Relaxed structures: P21/m HfS3(001) on P42/mnm GeO2(110)

3 cells of HfS3(001) on 3 of GeO2(110), with [1-10] along [1-10]; the film is strained by −0.2% and −2.1% in the plane and +0.9% along its normal. The learned potential PET-MAD placed the film on the substrate, for up to three pairs of terminations. DFT then relaxed up to 6 Å on each side of the interface, with the rest of the substrate held and the rest of the film rigid, and the same atoms of each slab alone.

The interface (36 Ge, 18 Hf, 72 O and 54 S atoms), relaxed in r2SCAN+rVV10:
180
Lattice="0 6.2219 0 -8.6258 0 0 0 0 60.48" pbc="T T F"
O -5.753 0.003 7.894
O -2.878 0.003 7.894
O -0.003 0.003 7.894
O -7.189 1.957 8.993
O -4.314 1.957 8.993
O -1.438 1.957 8.993
O -7.19 4.259 8.984
O -4.315 4.259 8.984
O -1.44 4.259 8.984
Ge -7.191 6.22 8.969
Ge -4.315 6.22 8.969
Ge -1.44 6.22 8.969
Ge -5.752 3.109 9.279
Ge -2.877 3.109 9.279
Ge -0.002 3.109 9.279
O -5.75 6.217 10.335
O -2.875 6.217 10.335
O 0 6.217 10.335
O -5.751 3.111 11.076
O -2.876 3.111 11.076
O -0.001 3.111 11.076
Ge -5.751 6.221 12.207
Ge -2.876 6.221 12.207
Ge 0 6.221 12.207
O -7.189 1.223 12.26
O -4.313 1.223 12.26
O -1.438 1.223 12.26
Ge -7.188 3.11 12.316
Ge -4.313 3.11 12.316
Ge -1.438 3.11 12.316
O -7.188 4.997 12.265
O -4.313 4.997 12.265
O -1.438 4.997 12.265
O -5.751 3.111 13.472
O -2.875 3.111 13.472
O 0 3.111 13.472
O -5.751 0 14.163
O -2.875 0 14.163
O 0 0 14.163
Ge -7.188 0 15.373
Ge -4.313 0 15.373
Ge -1.438 0 15.373
O -7.188 1.901 15.373
O -4.313 1.901 15.373
O -1.438 1.901 15.373
Ge -5.751 3.111 15.373
Ge -2.875 3.111 15.373
Ge 0 3.111 15.373
O -7.188 4.321 15.373
O -4.313 4.321 15.373
O -1.438 4.321 15.373
O -5.751 0 16.583
O -2.875 0 16.583
O 0 0 16.583
O -5.751 3.111 17.274
O -2.875 3.111 17.274
O 0 3.111 17.274
Ge -5.751 0 18.484
Ge -2.875 0 18.484
Ge 0 0 18.484
O -7.188 1.21 18.484
O -4.313 1.21 18.484
O -1.438 1.21 18.484
Ge -7.188 3.111 18.484
Ge -4.313 3.111 18.484
Ge -1.438 3.111 18.484
O -7.188 5.012 18.484
O -4.313 5.012 18.484
O -1.438 5.012 18.484
O -5.751 3.111 19.694
O -2.875 3.111 19.694
O 0 3.111 19.694
O -5.751 0 20.385
O -2.875 0 20.385
O 0 0 20.385
Ge -7.188 0.001 21.548
Ge -4.312 -0.001 21.55
Ge -1.438 0.001 21.55
O -7.189 1.889 21.591
O -4.311 1.887 21.591
O -1.437 1.889 21.59
O -7.187 4.336 21.589
O -4.311 4.333 21.593
O -1.439 4.335 21.591
Ge -5.75 3.111 21.652
Ge -2.875 3.111 21.656
Ge 0.001 3.113 21.652
O -5.749 0 22.784
O 0.001 0.003 22.785
O -2.875 6.221 22.789
O -5.748 3.11 23.514
O -2.873 3.112 23.523
O 0.001 3.114 23.513
Ge -8.623 0.004 24.587
Ge -5.749 0.001 24.584
Ge -2.873 0.001 24.596
O -7.182 1.159 24.846
O -7.188 5.068 24.847
O -4.312 1.159 24.859
O -1.437 1.158 24.855
Ge -7.183 3.114 24.872
Ge -4.309 3.114 24.893
Ge -1.436 3.111 24.886
O -4.312 5.07 24.856
O -1.431 5.067 24.86
O -8.617 3.095 25.941
O -5.753 3.124 25.946
O -2.871 3.119 25.962
S -7.234 0.199 28.588
S -3.163 6.003 28.592
S -6.022 1.891 28.721
S -1.476 2.266 28.677
S -0.277 3.963 28.734
S -4.378 4.313 28.683
Hf -8.082 2.059 30.244
Hf -2.329 4.133 30.236
Hf -5.204 6.205 30.22
S -3.764 2.054 31.145
S -6.642 4.135 31.149
S -0.893 6.208 31.145
S -6.638 1.011 32.1
S -0.894 3.096 32.112
S -3.768 5.178 32.098
Hf -2.328 1.02 33.017
Hf -5.204 3.094 33.017
Hf -8.079 5.168 33.017
S -0.284 0.833 34.577
S -4.37 1.223 34.591
S -3.159 2.907 34.577
S -7.246 3.297 34.591
S -6.034 4.981 34.577
S -1.495 5.371 34.591
S -6.71 0.895 37.663
S -2.162 1.283 37.682
S -0.959 2.969 37.663
S -5.037 3.357 37.682
S -3.834 5.043 37.663
S -7.913 5.431 37.682
Hf -0.117 1.096 39.241
Hf -2.992 3.17 39.241
Hf -5.868 5.244 39.241
S -4.432 1.098 40.152
S -7.307 3.172 40.152
S -1.556 5.246 40.152
S -7.304 0.061 41.107
S -1.554 2.135 41.107
S -4.429 4.209 41.107
Hf -2.993 0.061 42.02
Hf -5.869 2.135 42.02
Hf -0.118 4.209 42.02
S -5.035 0.264 43.594
S -3.824 1.947 43.58
S -7.911 2.338 43.594
S -6.699 4.021 43.58
S -2.16 4.412 43.594
S -0.949 6.095 43.58
S -2.827 0.323 46.685
S -1.624 2.01 46.666
S -5.702 2.397 46.685
S -4.499 4.084 46.666
S -8.578 4.471 46.685
S -7.375 6.158 46.666
Hf -0.782 0.137 48.244
Hf -3.657 2.211 48.244
Hf -6.532 4.285 48.244
S -5.095 0.137 49.148
S -7.97 2.211 49.148
S -2.22 4.285 49.148
S -2.219 1.176 50.101
S -5.094 3.25 50.101
S -7.97 5.324 50.101
Hf -6.533 1.174 51.01
Hf -0.783 3.248 51.01
Hf -3.658 5.322 51.01
S -4.489 0.987 52.569
S -8.573 1.372 52.586
S -7.364 3.061 52.569
S -2.822 3.446 52.586
S -1.614 5.135 52.569
S -5.697 5.52 52.586

The strained slab of P21/m HfS3(001) alone (18 Hf and 54 S atoms), relaxed in r2SCAN+rVV10:
72
Lattice="0 6.2219 0 -8.6258 0 0 0 0 38.4" pbc="T T F"
S -7.243 0.183 7.234
S -6.024 1.87 7.24
S -1.492 2.257 7.234
S -0.273 3.945 7.24
S -4.367 4.331 7.234
S -3.149 6.019 7.241
Hf -8.072 2.061 8.804
Hf -2.322 4.135 8.804
Hf -5.197 6.209 8.804
S -3.76 2.061 9.719
S -6.635 4.135 9.719
S -0.884 6.209 9.719
S -6.635 1.023 10.674
S -0.885 3.097 10.674
S -3.76 5.171 10.674
Hf -2.322 1.022 11.587
Hf -5.197 3.096 11.587
Hf -8.072 5.17 11.587
S -0.277 0.835 13.148
S -3.153 2.909 13.148
S -6.028 4.982 13.148
S -4.364 1.225 13.162
S -7.239 3.299 13.162
S -1.489 5.373 13.162
S -6.703 0.897 16.234
S -0.953 2.971 16.234
S -3.828 5.045 16.234
S -2.156 1.285 16.253
S -5.031 3.359 16.253
S -7.906 5.433 16.253
Hf -0.111 1.098 17.811
Hf -2.986 3.172 17.811
Hf -5.861 5.246 17.811
S -4.425 1.099 18.723
S -7.301 3.174 18.723
S -1.55 5.247 18.723
S -7.298 0.063 19.678
S -1.547 2.137 19.678
S -4.423 4.211 19.678
Hf -2.987 0.063 20.59
Hf -5.862 2.137 20.59
Hf -0.112 4.211 20.59
S -5.029 0.266 22.165
S -3.818 1.949 22.151
S -7.904 2.34 22.165
S -6.693 4.023 22.151
S -2.154 4.414 22.165
S -0.942 6.097 22.151
S -1.618 2.012 25.237
S -4.493 4.086 25.237
S -7.368 6.16 25.237
S -2.821 0.325 25.256
S -5.696 2.399 25.256
S -8.571 4.473 25.256
Hf -0.775 0.139 26.814
Hf -3.651 2.213 26.814
Hf -6.526 4.287 26.814
S -5.088 0.139 27.719
S -7.964 2.213 27.719
S -2.213 4.287 27.719
S -2.213 1.178 28.672
S -5.088 3.252 28.672
S -7.963 5.326 28.672
Hf -6.527 1.176 29.581
Hf -0.776 3.25 29.581
Hf -3.652 5.324 29.581
S -4.482 0.989 31.14
S -7.358 3.063 31.14
S -1.607 5.136 31.14
S -8.566 1.374 31.157
S -2.816 3.448 31.157
S -5.691 5.522 31.157
